Relaxed structures: C2/m Ni3Sn4(100) on Immm Sr2PdO3(001)

2 cells of Ni3Sn4(100) on 3 of Sr2PdO3(001), with [010] along [010]; the film is strained by +1.5% and −1.2% in the plane and +0.0% along its normal. The learned potential PET-MAD placed the film on the substrate, for up to three pairs of terminations. DFT then relaxed up to 6 Å on each side of the interface, with the rest of the substrate held and the rest of the film rigid, and the same atoms of each slab alone.

The interface (12 Ni, 36 O, 12 Pd, 16 Sn and 24 Sr atoms), relaxed in r2SCAN+rVV10:
100
Lattice="0 3.9924 0 -10.5551 0 0 0 0 50.4" pbc="T T F"
O -8.794 1.996 7.228
O -5.276 1.996 7.228
O -1.757 1.996 7.228
Sr -7.04 3.991 7.367
Sr -3.522 3.991 7.367
Sr -0.003 3.991 7.367
O -8.802 3.991 9.184
O -5.284 3.991 9.184
O -1.766 3.991 9.184
Pd -8.794 1.994 9.267
Pd -5.275 1.994 9.267
Pd -1.757 1.994 9.267
Sr -7.039 3.992 11.131
Sr -3.521 3.992 11.131
Sr -0.003 3.992 11.131
O -8.795 1.995 11.315
O -5.276 1.995 11.315
O -1.758 1.995 11.315
O -7.037 0 13.594
O -3.518 0 13.594
O 0 0 13.594
Sr -8.796 1.996 13.764
Sr -5.277 1.996 13.764
Sr -1.759 1.996 13.764
Pd -7.037 0 15.643
Pd -3.518 0 15.643
Pd 0 0 15.643
O -7.037 1.996 15.643
O -3.518 1.996 15.643
O 0 1.996 15.643
Sr -8.796 1.996 17.523
Sr -5.277 1.996 17.523
Sr -1.759 1.996 17.523
O -7.037 0 17.692
O -3.518 0 17.692
O 0 0 17.692
O -8.796 1.996 19.984
O -5.277 1.996 19.984
O -1.759 1.996 19.984
Sr -7.037 0 20.154
Sr -3.518 0 20.154
Sr 0 0 20.154
O -8.796 0 22.033
O -5.277 0 22.033
O -1.759 0 22.033
Pd -8.796 1.996 22.033
Pd -5.277 1.996 22.033
Pd -1.759 1.996 22.033
Sr -7.037 0 23.912
Sr -3.518 0 23.912
Sr 0 0 23.912
O -8.796 1.996 24.082
O -5.277 1.996 24.082
O -1.759 1.996 24.082
O -3.522 0 26.284
O -7.027 0 26.408
O -0.007 0 26.415
Sr -5.261 1.997 26.508
Sr -1.732 1.996 26.526
Sr -8.798 1.996 26.593
Pd -3.516 0 28.327
O -3.41 1.997 28.371
Pd -6.954 0 28.462
Pd -0.089 0 28.473
O -7.119 1.997 28.494
O -10.461 1.997 28.559
Sr -5.185 1.997 30.141
O -3.515 0 30.329
Sr -8.762 1.997 30.416
Sr -1.834 1.997 30.378
O -6.951 0.001 30.603
O -0.007 0 30.568
Ni -6.405 0.001 32.403
Ni -0.424 0.001 32.405
Sn -5.022 1.997 33.344
Sn -10.085 1.997 33.511
Sn -2.48 0.001 34.033
Sn -7.861 0.001 34.394
Ni -5.258 0.001 34.996
Ni -10.488 0.001 35.11
Ni -3.663 1.997 35.578
Ni -8.915 1.997 35.818
Sn -1.162 1.997 36.207
Sn -6.339 1.997 36.287
Sn -3.978 0.001 37.312
Sn -9.335 0.001 37.467
Ni -7.885 1.997 38.272
Ni -2.608 1.997 38.272
Sn -6.49 0.003 39.142
Sn -1.213 0.003 39.142
Sn -9.367 1.999 40.316
Sn -4.09 1.999 40.316
Ni -6.781 2 40.773
Ni -1.503 2 40.773
Ni -10.502 0.003 41.484
Ni -5.224 0.003 41.484
Sn -7.921 0.003 42.284
Sn -2.643 0.003 42.284
Sn -5.678 2.002 43.21
Sn -0.4 2.002 43.21

The strained slab of C2/m Ni3Sn4(100) alone (12 Ni and 16 Sn atoms), relaxed in r2SCAN+rVV10:
28
Lattice="0 3.9924 0 -10.5551 0 0 0 0 24" pbc="T T F"
Ni -6.024 0.002 6.735
Ni -0.747 0.002 6.735
Sn -10.002 1.998 7.34
Sn -4.724 1.998 7.34
Sn -7.832 0.002 8.365
Sn -2.554 0.002 8.365
Ni -10.461 0.002 9.146
Ni -5.184 0.002 9.147
Ni -8.909 1.998 9.748
Ni -3.631 1.998 9.748
Sn -6.344 1.998 10.287
Sn -1.067 1.998 10.287
Sn -9.269 0.001 11.461
Sn -3.992 0.001 11.461
Ni -7.853 1.997 12.312
Ni -2.576 1.997 12.312
Sn -6.458 0.003 13.181
Sn -1.181 0.003 13.181
Sn -9.335 1.999 14.356
Sn -4.058 1.999 14.356
Ni -6.749 2 14.813
Ni -1.471 2 14.813
Ni -10.47 0.002 15.523
Ni -5.192 0.002 15.523
Sn -7.889 0.003 16.324
Sn -2.611 0.003 16.324
Sn -5.645 2.002 17.249
Sn -0.368 2.002 17.249

The interface (12 Ni, 36 O, 12 Pd, 16 Sn and 24 Sr atoms), relaxed in r2SCAN+rVV10:
100
Lattice="0 3.9924 0 -10.5551 0 0 0 0 50.4" pbc="T T F"
O -8.794 1.996 7.364
O -5.276 1.996 7.364
O -1.757 1.996 7.364
Sr -7.04 3.991 7.504
Sr -3.522 3.991 7.504
Sr -0.003 3.991 7.504
O -8.802 3.991 9.32
O -5.284 3.991 9.32
O -1.766 3.991 9.32
Pd -8.794 1.994 9.403
Pd -5.275 1.994 9.403
Pd -1.757 1.994 9.403
Sr -7.039 3.992 11.267
Sr -3.521 3.992 11.267
Sr -0.003 3.992 11.267
O -8.795 1.995 11.451
O -5.276 1.995 11.451
O -1.758 1.995 11.451
O -7.037 0 13.731
O -3.518 0 13.731
O 0 0 13.731
Sr -8.796 1.996 13.9
Sr -5.277 1.996 13.9
Sr -1.759 1.996 13.9
Pd -7.037 0 15.78
Pd -3.518 0 15.78
Pd 0 0 15.78
O -7.037 1.996 15.78
O -3.518 1.996 15.78
O 0 1.996 15.78
Sr -8.796 1.996 17.659
Sr -5.277 1.996 17.659
Sr -1.759 1.996 17.659
O -7.037 0 17.829
O -3.518 0 17.829
O 0 0 17.829
O -8.796 1.996 20.12
O -5.277 1.996 20.12
O -1.759 1.996 20.12
Sr -7.037 0 20.29
Sr -3.518 0 20.29
Sr 0 0 20.29
O -8.796 0 22.169
O -5.277 0 22.169
O -1.759 0 22.169
Pd -8.796 1.996 22.169
Pd -5.277 1.996 22.169
Pd -1.759 1.996 22.169
Sr -7.037 0 24.048
Sr -3.518 0 24.048
Sr 0 0 24.048
O -8.796 1.996 24.218
O -5.277 1.996 24.218
O -1.759 1.996 24.218
O -10.543 0 26.511
O -7.027 0 26.459
O -3.519 0 26.522
Sr -8.786 1.996 26.656
Sr -5.274 1.996 26.661
Sr -1.756 1.996 26.729
Pd -7.012 0 28.531
O -7.045 1.996 28.515
Pd -10.45 0 28.551
Pd -3.605 0 28.572
O -3.416 1.996 28.689
O -0.07 1.996 28.677
Sr -8.687 1.997 30.376
Sr -5.36 1.997 30.376
O -10.45 0 30.636
O -7.021 0 30.649
Sr -1.735 1.996 30.608
O -3.6 0 30.685
Sn -9.863 0.001 32.728
Ni -7.088 0.001 32.715
Sn -4.231 0.001 32.764
Ni -1.707 0.001 33.512
Ni -5.442 1.997 33.836
Ni -0.148 1.997 34.012
Sn -8.018 1.997 34.138
Sn -2.786 1.997 34.45
Sn -5.81 0.001 35.525
Sn -0.416 0.001 35.749
Ni -9.505 1.997 36.371
Ni -4.365 1.997 36.382
Sn -8.12 0.002 37.243
Sn -2.927 0.002 37.246
Sn -5.83 1.995 38.413
Sn -0.553 1.995 38.413
Ni -8.468 1.999 38.94
Ni -3.191 1.999 38.94
Ni -6.963 0.001 39.691
Ni -1.686 0.001 39.691
Sn -9.59 0.001 40.24
Sn -4.312 0.001 40.24
Sn -7.361 1.999 41.466
Sn -2.084 1.999 41.466
Ni -5.873 0.003 42.106
Ni -0.595 0.003 42.106
Sn -9.907 2.001 43.023
Sn -4.629 2.001 43.023

The strained slab of C2/m Ni3Sn4(100) alone (12 Ni and 16 Sn atoms), relaxed in r2SCAN+rVV10:
28
Lattice="0 3.9924 0 -10.5551 0 0 0 0 24" pbc="T T F"
Sn -9.659 0.001 6.858
Sn -4.38 0.001 6.858
Ni -6.919 0.002 7.51
Ni -1.643 0.001 7.51
Ni -5.409 1.998 8.201
Ni -0.132 1.997 8.201
Sn -8.061 1.998 8.515
Sn -2.783 1.998 8.516
Sn -5.686 0.001 9.84
Sn -0.408 0.001 9.84
Ni -9.529 1.998 10.638
Ni -4.251 1.998 10.638
Sn -8.112 0.002 11.464
Sn -2.835 0.002 11.464
Sn -5.784 1.995 12.645
Sn -0.507 1.995 12.645
Ni -8.422 1.999 13.172
Ni -3.144 1.999 13.172
Ni -6.917 0.001 13.923
Ni -1.639 0.001 13.923
Sn -9.543 0 14.472
Sn -4.266 0 14.472
Sn -7.315 1.999 15.698
Sn -2.037 1.999 15.698
Ni -5.827 0.003 16.338
Ni -0.549 0.003 16.338
Sn -9.861 2.001 17.255
Sn -4.583 2.001 17.255

The interface (12 Ni, 36 O, 12 Pd, 16 Sn and 24 Sr atoms), relaxed in r2SCAN+rVV10:
100
Lattice="0 3.9924 0 -10.5551 0 0 0 0 50.4" pbc="T T F"
O -8.794 1.996 7.228
O -5.276 1.996 7.228
O -1.757 1.996 7.228
Sr -7.04 3.991 7.367
Sr -3.522 3.991 7.367
Sr -0.003 3.991 7.367
O -8.802 3.991 9.184
O -5.284 3.991 9.184
O -1.766 3.991 9.184
Pd -8.794 1.994 9.267
Pd -5.275 1.994 9.267
Pd -1.757 1.994 9.267
Sr -7.039 3.992 11.131
Sr -3.521 3.992 11.131
Sr -0.003 3.992 11.131
O -8.795 1.995 11.315
O -5.276 1.995 11.315
O -1.758 1.995 11.315
O -7.037 0 13.594
O -3.518 0 13.594
O 0 0 13.594
Sr -8.796 1.996 13.764
Sr -5.277 1.996 13.764
Sr -1.759 1.996 13.764
Pd -7.037 0 15.643
Pd -3.518 0 15.643
Pd 0 0 15.643
O -7.037 1.996 15.643
O -3.518 1.996 15.643
O 0 1.996 15.643
Sr -8.796 1.996 17.523
Sr -5.277 1.996 17.523
Sr -1.759 1.996 17.523
O -7.037 0 17.692
O -3.518 0 17.692
O 0 0 17.692
O -8.796 1.996 19.984
O -5.277 1.996 19.984
O -1.759 1.996 19.984
Sr -7.037 0 20.154
Sr -3.518 0 20.154
Sr 0 0 20.154
O -8.796 0 22.033
O -5.277 0 22.033
O -1.759 0 22.033
Pd -8.796 1.996 22.033
Pd -5.277 1.996 22.033
Pd -1.759 1.996 22.033
Sr -7.037 0 23.912
Sr -3.518 0 23.912
Sr 0 0 23.912
O -8.796 1.996 24.082
O -5.277 1.996 24.082
O -1.759 1.996 24.082
O -3.53 0 26.282
O -7.032 0 26.414
O -0.006 0 26.401
Sr -5.286 1.996 26.517
Sr -1.74 1.996 26.515
Sr -8.797 1.997 26.61
Pd -3.534 0 28.318
O -3.452 1.997 28.36
Pd -6.965 0 28.483
Pd -0.093 0 28.461
O -10.483 1.997 28.57
O -7.14 1.997 28.564
Sr -5.178 1.997 30.205
O -3.527 0 30.325
Sr -1.866 1.997 30.288
Sr -8.812 1.996 30.477
O -6.975 0 30.642
O -0.088 0 30.567
Sn -6.195 0.001 32.689
Sn -0.585 0.001 32.706
Ni -4.868 1.997 33.486
Ni -10.025 1.997 33.66
Sn -3.31 0.001 34.032
Sn -8.553 0.001 34.279
Sn -6.303 1.997 35.503
Sn -1.075 1.997 35.508
Ni -3.66 1.997 35.796
Ni -8.921 1.997 35.973
Ni -7.43 0.001 36.803
Ni -2.201 0.001 36.775
Sn -4.755 0.001 37.248
Sn -10.055 0.001 37.282
Sn -7.726 1.997 38.465
Sn -2.448 1.997 38.465
Ni -6.31 0.001 39.269
Ni -1.033 0.001 39.269
Sn -10.177 1.997 40.094
Sn -4.899 1.997 40.094
Sn -7.716 3.991 41.422
Sn -2.439 3.991 41.422
Ni -10.398 0 41.726
Ni -5.121 0 41.726
Ni -8.898 1.995 42.38
Ni -3.62 1.995 42.38
Sn -6.147 1.997 43.183
Sn -0.87 1.997 43.183

The strained slab of C2/m Ni3Sn4(100) alone (12 Ni and 16 Sn atoms), relaxed in r2SCAN+rVV10:
28
Lattice="0 3.9924 0 -10.5551 0 0 0 0 24" pbc="T T F"
Sn -6.054 0.002 6.778
Sn -0.776 0.002 6.778
Ni -10.057 1.998 7.643
Ni -4.78 1.998 7.643
Sn -8.543 0.002 8.312
Sn -3.265 0.002 8.312
Sn -6.317 1.998 9.541
Sn -1.04 1.998 9.541
Ni -8.93 1.998 10.017
Ni -3.652 1.998 10.017
Ni -7.45 0.002 10.852
Ni -2.173 0.002 10.852
Sn -10.06 0.002 11.337
Sn -4.783 0.002 11.337
Sn -7.746 1.998 12.537
Sn -2.469 1.998 12.537
Ni -6.331 0.002 13.34
Ni -1.053 0.002 13.34
Sn -10.197 1.997 14.165
Sn -4.92 1.997 14.165
Sn -7.737 3.991 15.493
Sn -2.459 3.991 15.493
Ni -10.419 0.001 15.797
Ni -5.141 0.001 15.797
Ni -8.918 1.995 16.452
Ni -3.641 1.995 16.452
Sn -6.168 1.997 17.254
Sn -0.89 1.997 17.254
